Relaxed point defects in CdGaSbTe (I212121)

Each is one defect in a periodic cell, named by the atoms that it adds and removes. Nearby atoms may have rearranged, and its site needn't be the most stable one. Unless it was free, the lattice is the bulk crystal's, which may come from another functional.

One interstitial Sb atom (Cd12Ga12Sb13Te12, charge +3), relaxed in r2SCAN:
49
Lattice="-3.2102 -9.6822 -6.1842 3.2102 -9.6822 6.1842 -12.8407 0 0" pbc="T T T"
Ga -12.902 -11.369 -4.55
Ga -6.358 -11.25 -4.506
Cd -3.205 -8.116 -4.54
Cd -9.559 -8.015 -4.531
Sb -11.399 -12.989 -3.077
Sb -4.943 -12.972 -3.14
Sb -14.336 -9.746 -3.091
Sb -7.901 -9.688 -3.081
Sb -11.364 -6.473 -3.111
Sb -4.925 -6.455 -3.107
Cd -9.576 -11.369 -1.664
Cd -3.292 -11.31 -1.672
Ga -12.902 -8.056 -1.711
Ga -6.379 -8.087 -1.675
Cd -3.134 -4.875 -1.696
Ga -6.443 -14.443 -1.59
Cd -9.738 -4.822 -1.586
Ga -13.046 -14.382 -1.476
Te -4.628 -2.895 -0.151
Te -11.338 -9.592 -0.14
Te -11.299 -15.889 0.028
Te -4.829 -15.92 -0.019
Te -7.997 -13.03 0.039
Te -4.815 -9.492 -0.026
Te -8.039 -6.652 0.001
Te -1.607 -6.639 -0.013
Te -11.302 -3.01 -0.015
Te -1.6 -0.141 0.008
Te -1.763 -12.994 0.101
Te -7.876 -0.329 0.159
Cd -6.122 -4.563 1.418
Ga -9.793 -8.246 1.493
Cd -6.304 -11.283 1.638
Ga -3.227 -8.08 1.575
Cd 0.027 -4.874 1.584
Ga -9.57 -14.476 1.653
Ga -3.276 -14.546 1.704
Cd -0.043 -11.255 1.651
Sb -11.113 -12.878 3.03
Sb -8.154 -9.683 3.063
Sb -1.755 -9.618 3.089
Sb -11.097 -6.483 3.108
Sb -7.861 -6.476 3.082
Sb -4.715 -6.433 3.101
Sb -4.728 -12.952 3.177
Ga -3.201 -11.287 4.472
Ga -9.699 -11.263 4.552
Cd -0.027 -8.077 4.614
Cd -6.156 -8.368 4.734

One interstitial Sb atom (Cd12Ga12Sb13Te12, charge -1), relaxed in r2SCAN:
49
Lattice="-3.2102 -9.6822 -6.1842 3.2102 -9.6822 6.1842 -12.8407 0 0" pbc="T T T"
Ga -6.526 -11.34 -4.563
Ga -12.788 -11.319 -4.518
Cd -9.646 -7.975 -4.527
Cd -3.396 -8.292 -4.352
Sb -4.927 -12.846 -3.147
Sb -7.916 -9.641 -3.123
Sb -4.961 -6.417 -3.07
Sb -11.367 -12.944 -3.034
Sb -14.288 -9.785 -3.008
Sb -11.222 -6.314 -2.96
Ga -13.233 -14.321 -1.841
Ga -6.357 -14.468 -1.685
Cd -9.625 -11.259 -1.651
Ga -12.749 -8.058 -1.692
Cd -3.093 -4.844 -1.744
Cd -3.287 -11.264 -1.552
Ga -6.438 -8.031 -1.648
Cd -9.46 -4.77 -1.519
Te -12.588 -16.525 -0.725
Te -7.862 -12.922 -0.07
Te -1.639 -6.705 -0.11
Te -11.194 -2.953 -0.056
Te -4.798 -15.9 -0.013
Te -11.2 -9.497 0.01
Te -4.812 -9.4 0.011
Te -4.779 -3.196 -0.008
Te -1.743 -0.275 -0.021
Te -1.688 -12.962 0.062
Te -7.997 -6.653 0.053
Te -7.828 -0.333 0.064
Sb -10.321 -16.596 0.901
Cd -0.203 -4.682 1.298
Ga -3.223 -14.494 1.648
Ga -9.399 -14.336 1.601
Cd -6.397 -11.17 1.663
Cd 0.039 -11.246 1.665
Ga -9.667 -7.998 1.693
Ga -3.177 -8.039 1.672
Cd -6.438 -4.897 1.699
Sb -11.371 -6.288 2.766
Sb -11.002 -12.856 3.039
Sb -4.665 -12.849 3.08
Sb -1.692 -9.657 3.134
Sb -4.647 -6.448 3.135
Sb -8.08 -9.552 3.154
Ga -9.609 -11.198 4.507
Cd 0.053 -7.959 4.508
Ga -3.089 -11.374 4.555
Cd -6.19 -8.114 4.729

One interstitial Sb atom (Cd12Ga12Sb13Te12, charge -3), relaxed in r2SCAN:
49
Lattice="-3.2102 -9.6822 -6.1842 3.2102 -9.6822 6.1842 -12.8407 0 0" pbc="T T T"
Cd -9.528 -8.075 -4.959
Ga -12.732 -11.522 -4.62
Ga -6.452 -11.16 -4.592
Cd -3.176 -8.267 -4.41
Sb -11.115 -6.461 -3.35
Sb -4.937 -12.866 -3.224
Sb -11.206 -13.107 -3.129
Sb -14.121 -9.847 -3.114
Sb -7.878 -9.509 -3.141
Sb -4.862 -6.496 -3.079
Ga -12.449 -8.177 -1.903
Cd -9.477 -11.352 -1.798
Ga -12.902 -14.429 -1.658
Ga -6.457 -14.426 -1.7
Cd -3.316 -11.171 -1.68
Cd -9.54 -4.86 -1.68
Ga -6.435 -7.988 -1.589
Cd -2.964 -5.082 -1.592
Te -1.161 -6.968 -0.279
Te -4.621 -15.802 -0.075
Te -11.073 -9.676 -0.088
Te -11.258 -3.132 -0.086
Te -8.285 -0.149 -0.063
Te -1.579 -0.139 -0.062
Te -7.959 -12.971 0.044
Te -1.658 -12.967 -0.039
Te -4.835 -9.402 0.056
Te -8.064 -6.655 0.086
Te -11.534 -15.703 0.319
Te -5.316 -2.478 0.332
Sb -3.952 -5.156 0.955
Cd -0.094 -4.961 1.454
Cd -0.03 -11.236 1.625
Ga -9.688 -8.127 1.605
Ga -3.081 -14.497 1.668
Ga -9.566 -14.431 1.698
Cd -6.314 -11.238 1.702
Ga -3.375 -7.63 1.679
Cd -6.374 -5.614 2.229
Sb -1.793 -9.486 2.891
Sb -11.111 -6.426 3.041
Sb -11.159 -12.895 3.132
Sb -4.57 -12.871 3.136
Sb -8.157 -9.651 3.118
Sb -4.572 -6.959 4.102
Ga -9.639 -11.295 4.505
Ga -3.198 -11.026 4.45
Cd -0.004 -8.059 4.464
Cd -7.02 -7.911 4.946

One interstitial Sb atom (Cd12Ga12Sb13Te12, charge +2, atomic moments summing to 0.5 μB), loosely relaxed in r2SCAN:
49
Lattice="-3.2102 -9.6822 -6.1842 3.2102 -9.6822 6.1842 -12.8407 0 0" pbc="T T T"
Cd -9.613 -8.219 -4.755
Ga -12.716 -11.429 -4.654
Ga -6.449 -11.311 -4.595
Cd -3.417 -8.157 -4.417
Sb -11.374 -6.535 -3.275
Sb -11.269 -12.982 -3.162
Sb -4.955 -12.968 -3.243
Sb -14.21 -9.722 -3.248
Sb -7.916 -9.695 -3.156
Sb -4.997 -6.358 -3.063
Ga -12.892 -14.463 -1.756
Cd -3.364 -11.202 -1.831
Cd -9.648 -4.862 -1.763
Ga -6.422 -14.489 -1.685
Cd -9.639 -11.292 -1.698
Ga -12.838 -8.068 -1.701
Ga -6.55 -7.976 -1.73
Cd -3.111 -4.792 -1.704
Te -1.754 -12.947 -0.201
Te -4.843 -9.407 -0.16
Te -8.024 -0.316 -0.184
Te -4.855 -15.946 -0.067
Te -7.999 -13.031 -0.056
Te -11.261 -9.52 -0.091
Te -1.612 -6.666 -0.078
Te -8.142 -6.636 -0.056
Te -11.225 -3.079 -0.073
Te -4.785 -3.046 -0.094
Te -1.639 -0.141 -0.013
Te -11.798 -15.331 0.562
Cd -9.949 -17.613 0.693
Cd -6.397 -4.873 1.437
Ga -3.188 -14.499 1.5
Cd -0.014 -11.366 1.478
Cd -6.251 -11.264 1.503
Ga -3.166 -8.196 1.549
Cd 0.04 -4.908 1.538
Ga -9.7 -8.117 1.586
Ga -9.547 -14.307 1.716
Sb -4.608 -6.452 2.938
Sb -4.68 -12.958 2.993
Sb -8.059 -9.663 2.98
Sb -1.663 -9.743 3.009
Sb -11.035 -12.712 3.13
Sb -11.123 -6.499 3.078
Sb -7.122 -7.168 4.023
Ga -3.132 -11.391 4.384
Cd -0.054 -8.061 4.519
Ga -9.553 -11.154 4.611

One interstitial Ga atom (Cd12Ga13Sb12Te12, charge +3), relaxed in r2SCAN:
49
Lattice="-3.2102 -9.6822 -6.1842 3.2102 -9.6822 6.1842 -12.8407 0 0" pbc="T T T"
Ga -13.013 -11.362 -4.558
Cd -3.152 -8.08 -4.559
Cd -9.557 -7.89 -4.618
Ga -6.23 -11.237 -4.541
Ga -9.664 -11.26 -4.376
Sb -11.438 -13.012 -3.188
Sb -7.818 -9.608 -3.177
Sb -4.897 -12.918 -3.077
Sb -14.33 -9.695 -3.053
Sb -4.98 -6.518 -3.135
Sb -11.367 -6.447 -3.12
Ga -6.446 -14.469 -1.667
Ga -12.813 -8.077 -1.674
Cd -3.166 -5.026 -1.69
Cd -3.208 -11.309 -1.593
Cd -9.677 -4.836 -1.633
Ga -12.926 -14.605 -1.528
Cd -9.636 -11.308 -1.532
Ga -6.387 -7.998 -1.509
Te -4.781 -15.87 -0.078
Te -11.228 -15.914 0.041
Te -8.044 -13.072 -0.001
Te -1.605 -13.085 0.033
Te -11.206 -9.483 -0.022
Te -4.801 -9.487 0.016
Te -8.088 -6.651 -0.013
Te -1.577 -6.68 0.003
Te -11.314 -3.074 -0.038
Te -8.016 -0.259 0.009
Te -1.555 -0.113 -0.034
Te -4.848 -2.932 0.074
Ga -3.224 -14.523 1.645
Cd -6.38 -11.312 1.596
Cd 0.034 -11.297 1.59
Ga -3.182 -8.079 1.646
Cd -6.425 -5.03 1.634
Cd -0.024 -4.863 1.609
Ga -9.656 -14.477 1.69
Ga -9.591 -8.111 1.684
Sb -11.098 -6.452 3.04
Sb -4.711 -12.953 3.091
Sb -11.173 -12.9 3.145
Sb -8.122 -9.754 3.093
Sb -1.675 -9.67 3.05
Sb -4.64 -6.492 3.127
Ga -3.201 -11.286 4.389
Ga -9.66 -11.286 4.543
Cd -6.542 -7.963 4.48
Cd 0.01 -8.038 4.535

One interstitial Ga atom (Cd12Ga13Sb12Te12, charge +2, atomic moments summing to 0.6 μB), relaxed in r2SCAN:
49
Lattice="-3.2102 -9.6822 -6.1842 3.2102 -9.6822 6.1842 -12.8407 0 0" pbc="T T T"
Cd -3.173 -8.08 -4.556
Cd -9.584 -7.967 -4.597
Ga -12.949 -11.326 -4.542
Ga -9.65 -11.286 -4.458
Ga -6.299 -11.264 -4.539
Sb -11.415 -12.964 -3.093
Sb -4.909 -12.921 -3.083
Sb -14.336 -9.692 -3.059
Sb -7.852 -9.65 -3.092
Sb -11.367 -6.465 -3.11
Sb -4.951 -6.482 -3.131
Ga -6.427 -14.492 -1.657
Ga -12.819 -8.087 -1.664
Cd -3.135 -4.975 -1.694
Ga -12.931 -14.601 -1.569
Cd -3.217 -11.305 -1.602
Ga -6.376 -7.996 -1.554
Cd -9.671 -4.852 -1.626
Cd -9.635 -11.314 -1.499
Te -8.066 -0.2 -0.065
Te -11.241 -15.918 0.031
Te -4.792 -15.908 -0.042
Te -8.017 -13.099 0.016
Te -1.612 -13.088 0.023
Te -11.223 -9.482 0.004
Te -4.802 -9.479 0.012
Te -1.575 -6.671 -0.002
Te -8.065 -6.639 0.003
Te -11.276 -3.059 -0.018
Te -4.775 -3.006 -0.048
Te -1.571 -0.143 -0.016
Ga -3.221 -14.522 1.649
Cd -6.394 -11.293 1.61
Cd 0.025 -11.306 1.604
Ga -3.189 -8.065 1.643
Cd -6.422 -4.938 1.625
Cd -0.014 -4.854 1.609
Ga -9.637 -14.499 1.676
Ga -9.614 -8.089 1.68
Sb -1.695 -9.678 3.049
Sb -4.725 -12.951 3.083
Sb -11.126 -12.897 3.115
Sb -8.135 -9.719 3.09
Sb -11.133 -6.472 3.063
Sb -4.655 -6.46 3.102
Ga -3.212 -11.295 4.398
Ga -9.639 -11.287 4.545
Cd -6.523 -7.959 4.48
Cd -0.009 -8.07 4.557

Cd in place of one Te atom (Cd13Ga12Sb12Te11, charge -2), relaxed in r2SCAN:
48
Lattice="-3.2102 -9.6822 -6.1842 3.2102 -9.6822 6.1842 -12.8407 0 0" pbc="T T T"
Cd -2.73 -8.251 -5.017
Ga -6.448 -11.31 -4.562
Ga -12.75 -11.255 -4.518
Cd -9.634 -7.974 -4.504
Sb -4.704 -6.593 -3.394
Sb -4.977 -12.962 -3.142
Sb -11.391 -12.931 -3.101
Sb -7.905 -9.67 -3.107
Sb -14.312 -9.747 -3.031
Sb -11.343 -6.37 -2.989
Ga -6.294 -8.045 -1.791
Ga -6.515 -14.526 -1.653
Cd -9.646 -11.315 -1.652
Cd -3.231 -4.89 -1.744
Ga -12.844 -14.566 -1.597
Cd -3.303 -11.321 -1.628
Ga -12.862 -8.048 -1.641
Cd -9.599 -4.827 -1.499
Te -4.81 -15.884 -0.006
Cd -11.24 -15.661 -0.002
Te -7.976 -13.014 0.023
Te -1.651 -13.012 -0.031
Te -11.232 -9.467 -0.005
Te -4.814 -9.453 -0.004
Te -7.905 -6.661 -0.031
Te -1.722 -6.666 0.02
Te -4.81 -3.114 -0.006
Te -11.231 -2.924 -0.005
Te -7.957 -0.14 -0.008
Te -1.666 -0.14 -0.002
Cd -0.031 -4.827 1.484
Ga -9.628 -14.567 1.586
Ga -3.108 -14.526 1.646
Cd -6.326 -11.325 1.622
Cd 0.025 -11.315 1.64
Ga -9.605 -8.044 1.632
Cd -6.393 -4.891 1.73
Ga -3.331 -8.047 1.782
Sb -8.151 -9.74 3.024
Sb -11.127 -6.368 2.976
Sb -4.647 -12.963 3.133
Sb -11.071 -12.928 3.093
Sb -1.719 -9.672 3.096
Sb -4.919 -6.59 3.383
Ga -9.71 -11.25 4.508
Cd 0.011 -7.976 4.491
Ga -3.175 -11.311 4.553
Cd -6.89 -8.243 5.01

Cd in place of one Sb atom (Cd13Ga12Sb11Te12, charge -1), relaxed in r2SCAN:
48
Lattice="-3.2102 -9.6822 -6.1842 3.2102 -9.6822 6.1842 -12.8407 0 0" pbc="T T T"
Ga -12.787 -11.361 -4.559
Ga -6.443 -11.375 -4.554
Cd -9.613 -8.114 -4.526
Cd -3.539 -8.549 -4.143
Sb -11.278 -13.013 -3.087
Sb -4.903 -12.89 -3.05
Cd -14.042 -9.734 -3.109
Sb -7.845 -9.696 -3.068
Sb -4.93 -6.379 -3.108
Sb -11.363 -6.57 -3.028
Cd -3.619 -10.645 -2.03
Cd -9.603 -4.891 -1.73
Ga -12.748 -14.576 -1.555
Ga -6.379 -14.5 -1.582
Cd -9.616 -11.318 -1.638
Ga -6.471 -7.939 -1.64
Cd -3.143 -4.859 -1.583
Ga -12.919 -8.155 -1.487
Te -1.639 -12.954 -0.232
Te -11.17 -3.121 -0.072
Te -1.657 -0.298 -0.066
Te -4.772 -15.949 0.031
Te -8.033 -13.127 0.041
Te -8.063 -6.595 0.046
Te -4.836 -3.099 -0.008
Te -7.907 -0.272 -0.022
Te -11.13 -9.477 0.067
Te -4.91 -9.314 0.114
Te -1.56 -6.544 0.147
Te -11.324 -16.111 0.233
Ga -3.108 -14.421 1.523
Cd 0.064 -11.396 1.507
Ga -9.595 -14.641 1.699
Cd -6.414 -11.318 1.658
Ga -9.581 -8.1 1.737
Ga -3.137 -8.032 1.739
Cd -6.329 -4.948 1.674
Cd 0.126 -4.781 1.713
Sb -4.636 -12.93 3.04
Sb -1.629 -9.753 3.016
Sb -11.077 -12.962 3.067
Sb -8.064 -9.676 3.175
Sb -11.053 -6.473 3.17
Sb -4.643 -6.496 3.232
Ga -9.576 -11.356 4.506
Ga -3.152 -11.305 4.469
Cd -0.008 -8.087 4.54
Cd -6.408 -8.058 4.74

Cd in place of one Ga atom (Cd13Ga11Sb12Te12, charge -1), relaxed in r2SCAN:
48
Lattice="-3.2102 -9.6822 -6.1842 3.2102 -9.6822 6.1842 -12.8407 0 0" pbc="T T T"
Cd -9.602 -8.089 -4.682
Ga -12.843 -11.263 -4.529
Ga -6.414 -11.327 -4.519
Cd -3.219 -8.063 -4.514
Sb -7.947 -9.7 -3.15
Sb -11.279 -6.477 -3.168
Sb -4.926 -12.959 -3.118
Sb -11.39 -12.89 -3.082
Sb -14.316 -9.669 -3.069
Sb -4.968 -6.456 -3.078
Cd -3.24 -11.31 -1.659
Ga -6.473 -8.105 -1.69
Ga -12.793 -8.021 -1.698
Cd -3.197 -4.84 -1.651
Ga -12.872 -14.499 -1.639
Ga -6.475 -14.482 -1.644
Cd -9.657 -11.278 -1.622
Cd -9.616 -4.858 -1.632
Te -4.921 -9.569 -0.107
Te -1.499 -6.563 -0.113
Te -4.8 -15.909 -0.04
Te -1.622 -13.074 0.012
Te -8.037 -13.038 0.026
Te -11.235 -9.457 0.001
Te -8.023 -6.648 0.009
Te -4.809 -3.096 0.043
Te -11.207 -3.022 -0.008
Te -8.035 -0.214 -0.037
Te -1.57 -0.212 0.044
Te -11.285 -15.896 0.057
Cd -6.417 -11.274 1.643
Cd 0.035 -11.306 1.638
Cd -3.206 -8.076 1.621
Cd 0.033 -4.855 1.579
Ga -9.594 -14.515 1.661
Ga -3.228 -14.518 1.656
Ga -9.628 -8.055 1.668
Cd -6.444 -4.852 1.698
Sb -11.083 -12.912 3.087
Sb -4.69 -12.9 3.108
Sb -8.139 -9.659 3.12
Sb -11.125 -6.46 3.117
Sb -1.658 -9.756 3.152
Sb -4.75 -6.417 3.184
Ga -9.619 -11.292 4.534
Ga -3.14 -11.342 4.551
Cd 0.023 -8.121 4.587
Cd -6.468 -8.01 4.619

Te in place of one Sb atom (Cd24Ga24Sb23Te25, charge +1), relaxed in r2SCAN:
96
Lattice="-9.6305 -9.6822 -6.1842 9.6305 -9.6822 -6.1842 6.4203 -6.4548 12.3684" pbc="T T T"
Cd -0.072 -17.701 -10.796
Te 1.77 -19.362 -9.273
Sb -1.725 -16.124 -9.24
Ga 3.27 -17.668 -7.767
Cd 0.004 -14.49 -7.804
Te 4.806 -19.189 -6.175
Te 1.588 -16.326 -6.173
Te -1.609 -12.713 -6.173
Te 4.817 -12.718 -6.192
Te -4.828 -9.863 -6.185
Te 1.61 -9.871 -6.185
Te 8.031 -9.882 -6.182
Cd -3.211 -14.521 -4.564
Cd 3.22 -14.514 -4.554
Ga -6.362 -11.379 -4.589
Cd -3.182 -8.079 -4.566
Cd 3.207 -8.063 -4.56
Cd 3.205 -20.987 -4.531
Ga -0.005 -17.762 -4.503
Ga 6.423 -17.747 -4.52
Ga 0.012 -11.295 -4.534
Ga 6.405 -11.293 -4.532
Sb 4.94 -22.603 -3.088
Sb 1.493 -19.364 -3.074
Sb -1.492 -16.131 -3.087
Sb 4.94 -16.129 -3.089
Sb 1.488 -12.911 -3.093
Sb 7.909 -12.921 -3.129
Sb -1.471 -9.682 -3.094
Sb 4.924 -9.683 -3.091
Sb -4.923 -6.452 -3.126
Sb 1.488 -6.45 -3.087
Sb -4.923 -12.914 -3.049
Ga 6.413 -20.983 -1.652
Ga 0.007 -14.524 -1.656
Ga 6.432 -14.519 -1.652
Ga 0.009 -8.068 -1.655
Ga 6.404 -8.072 -1.653
Cd 3.217 -17.742 -1.616
Cd -3.18 -11.284 -1.616
Cd 3.207 -11.301 -1.618
Cd 9.554 -11.342 -1.571
Cd -3.209 -4.844 -1.618
Cd 3.22 -4.846 -1.629
Te 8.036 -22.416 0.005
Te 4.819 -19.555 0.004
Te 1.609 -15.943 0.002
Te 8.029 -15.945 0.002
Te -1.602 -13.102 0.001
Te 4.823 -13.1 -0.004
Te 11.238 -13.085 -0.002
Te 1.604 -9.495 0.002
Te 8.031 -9.484 0.001
Te -1.612 -6.656 -0.005
Te 4.812 -6.647 0.008
Te 1.59 -3.04 -0.001
Ga 3.217 -20.98 1.648
Ga 9.62 -20.961 1.65
Cd 0.01 -17.758 1.612
Cd 6.414 -17.741 1.625
Ga -3.21 -14.527 1.646
Ga 3.216 -14.521 1.648
Cd 0.004 -11.296 1.624
Cd 6.421 -11.302 1.627
Cd 0.004 -4.874 1.619
Ga 9.625 -14.519 1.656
Ga 3.212 -8.081 1.653
Sb 1.728 -19.368 3.09
Sb 8.146 -19.348 3.092
Sb -1.716 -16.141 3.075
Sb 4.694 -16.129 3.1
Sb 11.127 -16.13 3.088
Sb 1.733 -12.906 3.085
Sb 8.146 -12.907 3.096
Sb -1.726 -9.692 3.094
Sb 4.704 -9.682 3.094
Sb 1.724 -6.469 3.091
Ga 3.215 -17.758 4.524
Ga 9.638 -17.738 4.525
Cd -0.002 -14.516 4.53
Ga 3.217 -11.297 4.525
Ga 9.63 -11.298 4.536
Ga 3.192 -4.857 4.535
Cd 6.424 -14.522 4.563
Cd 12.838 -14.518 4.565
Cd -0.01 -8.072 4.562
Cd 6.419 -8.07 4.566
Te 4.817 -12.718 6.187
Te 11.238 -12.721 6.19
Te 1.602 -9.878 6.18
Te 8.024 -9.875 6.186
Te 4.807 -6.264 6.185
Ga 6.424 -11.297 7.837
Cd 3.206 -8.073 7.807
Sb 4.93 -9.688 9.273
Ga 6.421 -8.062 10.69

Ga in place of one Cd atom (Cd23Ga25Sb24Te24, charge +1), relaxed in r2SCAN:
96
Lattice="-9.6305 -9.6822 -6.1842 9.6305 -9.6822 -6.1842 6.4203 -6.4548 12.3684" pbc="T T T"
Ga 0.007 -17.747 -10.696
Sb 1.665 -19.308 -9.307
Sb -1.658 -16.189 -9.306
Ga 3.185 -17.694 -7.83
Cd 0.037 -14.523 -7.803
Te 4.776 -19.174 -6.208
Te 1.604 -16.305 -6.151
Te -1.607 -12.743 -6.195
Te 4.856 -12.669 -6.185
Te -4.81 -9.876 -6.194
Te 1.598 -9.871 -6.181
Te 8.125 -9.763 -6.099
Cd 3.195 -20.973 -4.569
Cd -3.239 -14.497 -4.553
Ga -6.453 -11.273 -4.581
Cd -3.203 -8.07 -4.565
Cd 3.196 -8.061 -4.559
Ga 6.403 -17.772 -4.527
Ga -0.015 -17.736 -4.503
Cd 3.243 -14.486 -4.549
Ga -0.003 -11.31 -4.537
Ga 6.443 -11.269 -4.491
Sb 4.928 -22.6 -3.118
Sb 1.48 -19.361 -3.087
Sb -1.514 -16.118 -3.084
Sb 4.938 -16.135 -3.092
Sb -4.981 -12.867 -3.092
Sb 1.485 -12.91 -3.09
Sb 7.913 -12.922 -3.094
Sb -1.489 -9.69 -3.103
Sb 4.916 -9.678 -3.087
Sb -4.918 -6.453 -3.08
Sb 1.476 -6.452 -3.084
Ga 6.385 -21.001 -1.652
Ga -0.006 -14.521 -1.654
Ga -0.003 -8.08 -1.658
Ga 6.437 -8.115 -1.653
Cd 3.195 -17.732 -1.633
Ga 6.413 -14.525 -1.642
Cd -3.22 -11.289 -1.634
Cd 3.2 -11.303 -1.612
Cd 9.583 -11.277 -1.622
Cd 3.224 -4.858 -1.638
Cd -3.197 -4.832 -1.605
Te 4.82 -19.542 -0.01
Te 1.598 -15.945 0.003
Te 8.041 -15.94 0.001
Te -1.617 -13.094 -0.009
Te 4.8 -13.105 0.011
Te 11.224 -13.074 -0.022
Te 1.604 -9.495 0.001
Te 8.018 -9.5 0.032
Te -1.615 -6.668 0.005
Te 4.845 -6.649 -0.017
Te 1.601 -3.046 -0.016
Te 7.93 -22.505 0.089
Ga 3.25 -21.005 1.601
Cd 0.034 -17.784 1.619
Cd 6.419 -17.724 1.622
Ga -3.206 -14.532 1.636
Cd -0.006 -11.3 1.618
Cd 6.398 -11.313 1.649
Ga 3.221 -8.079 1.642
Cd 0.001 -4.858 1.617
Ga 9.608 -20.995 1.704
Ga 3.184 -14.523 1.666
Ga 9.641 -14.506 1.654
Sb 1.77 -19.412 3.087
Sb 8.139 -19.338 3.099
Sb -1.692 -16.138 3.067
Sb 4.692 -16.125 3.098
Sb 11.134 -16.127 3.096
Sb 1.703 -12.9 3.112
Sb 8.143 -12.913 3.102
Sb -1.729 -9.708 3.109
Sb 4.687 -9.686 3.107
Sb 1.732 -6.462 3.079
Ga 3.224 -17.763 4.517
Ga 9.639 -17.726 4.537
Ga 3.193 -11.293 4.546
Ga 9.619 -11.29 4.53
Ga 3.195 -4.837 4.523
Cd -0.008 -14.529 4.574
Cd 6.411 -14.514 4.575
Cd 12.852 -14.51 4.565
Cd -0.003 -8.069 4.551
Cd 6.408 -8.068 4.566
Te 4.811 -12.7 6.203
Te 11.235 -12.726 6.181
Te 1.553 -9.901 6.193
Te 8.021 -9.868 6.191
Te 4.798 -6.261 6.182
Cd 3.194 -8.078 7.801
Ga 6.421 -11.272 7.857
Sb 4.928 -9.649 9.304
Ga 6.457 -8.034 10.714

Sb in place of one Te atom (Cd24Ga24Sb25Te23, charge -1), relaxed in r2SCAN:
96
Lattice="-9.6305 -9.6822 -6.1842 9.6305 -9.6822 -6.1842 6.4203 -6.4548 12.3684" pbc="T T T"
Cd 0.053 -17.685 -10.801
Sb 1.704 -19.353 -9.269
Sb -1.722 -16.16 -9.273
Ga 3.218 -17.743 -7.857
Cd 0.003 -14.513 -7.841
Te 4.814 -19.167 -6.188
Te 1.601 -16.322 -6.19
Te -1.6 -12.72 -6.187
Te 4.819 -12.717 -6.181
Te -4.825 -9.866 -6.192
Te 1.604 -9.864 -6.179
Te 8.033 -9.865 -6.178
Cd 3.215 -20.982 -4.568
Cd -3.212 -14.514 -4.559
Cd 3.209 -14.521 -4.564
Cd 3.215 -8.063 -4.557
Ga 6.425 -17.751 -4.535
Ga 0.002 -17.744 -4.535
Ga -6.428 -11.274 -4.523
Ga -0.004 -11.292 -4.531
Ga 6.43 -11.286 -4.54
Cd -3.243 -8.056 -4.546
Sb 4.951 -22.554 -3.093
Sb 1.488 -19.362 -3.1
Sb -1.489 -16.133 -3.094
Sb 4.932 -16.136 -3.096
Sb -4.938 -12.901 -3.093
Sb 1.484 -12.907 -3.092
Sb 7.912 -12.905 -3.097
Sb -1.495 -9.675 -3.099
Sb 4.937 -9.681 -3.089
Sb 1.488 -6.452 -3.087
Sb -4.948 -6.419 -3.093
Ga -0.005 -14.518 -1.653
Ga 6.429 -14.524 -1.665
Ga -0.001 -8.071 -1.658
Ga 6.491 -21.031 -1.586
Cd 3.215 -17.758 -1.617
Cd -3.211 -11.292 -1.622
Cd 3.209 -11.294 -1.626
Cd 9.634 -11.296 -1.619
Ga 6.409 -8.057 -1.646
Cd -3.207 -4.84 -1.631
Cd 3.207 -4.829 -1.62
Sb 8.024 -22.451 -0.002
Te 4.81 -19.554 -0.006
Te 8.021 -15.957 0
Te 1.605 -15.943 -0.003
Te -1.607 -13.096 0.004
Te 4.826 -13.1 -0.012
Te 11.229 -13.111 0.001
Te 1.6 -9.496 0.004
Te 8.021 -9.488 0.004
Te -1.598 -6.642 -0.003
Te 4.799 -6.64 0.014
Te 1.605 -3.027 0.003
Ga 9.557 -21.039 1.582
Cd -0.001 -17.756 1.619
Cd 6.422 -17.779 1.639
Ga 3.22 -14.519 1.648
Cd 6.418 -11.295 1.627
Cd 0.008 -4.84 1.621
Ga 3.23 -20.976 1.663
Ga -3.215 -14.519 1.671
Ga 9.629 -14.537 1.654
Cd -0.006 -11.291 1.653
Ga 3.2 -8.072 1.66
Sb 1.726 -19.364 3.093
Sb 8.179 -19.37 3.084
Sb -1.698 -16.127 3.086
Sb 4.696 -16.143 3.091
Sb 11.129 -16.132 3.1
Sb 1.725 -12.93 3.087
Sb 8.143 -12.915 3.091
Sb -1.753 -9.688 3.098
Sb 4.692 -9.685 3.096
Sb 1.718 -6.458 3.101
Ga 3.201 -17.745 4.538
Ga 9.631 -17.747 4.525
Cd 12.87 -14.506 4.543
Ga 3.191 -11.297 4.526
Ga 9.637 -11.3 4.522
Ga 3.213 -4.841 4.526
Cd -0.048 -14.456 4.615
Cd 6.411 -14.524 4.561
Cd -0.005 -8.097 4.552
Cd 6.414 -8.064 4.56
Te 4.806 -12.723 6.187
Te 11.242 -12.717 6.187
Te 1.607 -9.877 6.194
Te 8.023 -9.882 6.175
Te 4.817 -6.26 6.186
Ga 6.416 -11.3 7.834
Cd 3.206 -8.074 7.797
Sb 4.941 -9.675 9.273
Ga 6.431 -8.05 10.701
